Relaxed surfaces of ThRu2PSi (I4mm)

Miller indices refer to the conventional cell with roughly a = 4.1 Å, c = 9.7 Å. A slab's termination, or an adsorbate's site, needn't be the most stable one. Unless it was free, the lattice is the bulk crystal's, which may come from another functional.

A (001) slab (2 P, 4 Ru, 2 Si and 2 Th atoms), relaxed in RPBE with the first 6 atoms held:
10
Lattice="4.1704 0 0 0 4.1704 0 0 0 24.2366" pbc="T T F"
Th 0 0 6.827
Si 2.085 2.085 7.757
Ru 2.085 0 9.072
Ru 0 2.085 9.072
P 0 0 10.236
Th 2.085 2.085 11.501
Si 0 0 12.809
Ru 2.085 0 13.948
Ru 0 2.085 13.948
P 2.085 2.085 14.967

A (001) slab (2 P, 4 Ru, 2 Si and 2 Th atoms), relaxed in RPBE with the first 6 atoms held:
10
Lattice="4.1704 0 0 0 4.1704 0 0 0 24.2366" pbc="T T F"
P 2.085 2.085 6.781
Ru 2.085 0 7.801
Ru 0 2.085 7.801
Si 0 0 8.947
Th 2.085 2.085 10.236
P 0 0 11.501
Ru 2.085 0 12.724
Ru 0 2.085 12.724
Si 2.085 2.085 14.023
Th 0 0 14.93

A (001) slab with N added as an adsorbate (1 N, 4 P, 8 Ru, 4 Si and 4 Th atoms), relaxed in RPBE with the first 12 atoms held:
21
Lattice="4.1704 4.1704 0 -4.1704 4.1704 0 0 0 24.2366" pbc="T T F"
P -2.085 2.085 6.781
P 2.085 2.085 6.781
Ru 0 2.085 7.801
Ru -2.085 4.17 7.801
Ru 2.085 4.17 7.801
Ru 0 6.256 7.801
Si 0 0 8.947
Si 0 4.17 8.947
Th -2.085 2.085 10.236
Th 2.085 2.085 10.236
P 0 0 11.501
P 0 4.17 11.501
Ru 0.054 2.085 12.616
Ru -2.069 4.177 12.692
Ru 2.102 4.163 12.692
Ru -0.007 6.256 12.706
Si 2.034 6.256 13.892
Si -2.08 6.256 14.042
Th -0.159 0.188 15.022
Th -0.159 3.983 15.022
N -1.433 2.085 15.576

A (001) slab with N added as an adsorbate (1 N, 4 P, 8 Ru, 4 Si and 4 Th atoms), relaxed in RPBE with the first 12 atoms held:
21
Lattice="4.1704 4.1704 0 -4.1704 4.1704 0 0 0 24.2366" pbc="T T F"
P -2.085 2.085 6.781
P 2.085 2.085 6.781
Ru 0 2.085 7.801
Ru -2.085 4.17 7.801
Ru 2.085 4.17 7.801
Ru 0 6.256 7.801
Si 0 0 8.947
Si 0 4.17 8.947
Th -2.085 2.085 10.236
Th 2.085 2.085 10.236
P 0 0 11.501
P 0 4.17 11.501
Ru 0.031 2.093 12.65
Ru -2.077 4.202 12.65
Ru 2.091 4.16 12.702
Ru -0.011 6.261 12.702
Si 2.054 6.224 13.895
Si 2.089 2.089 14.05
Th 0.024 0.024 14.952
Th -0.198 3.973 15.07
N -1.764 2.406 15.605
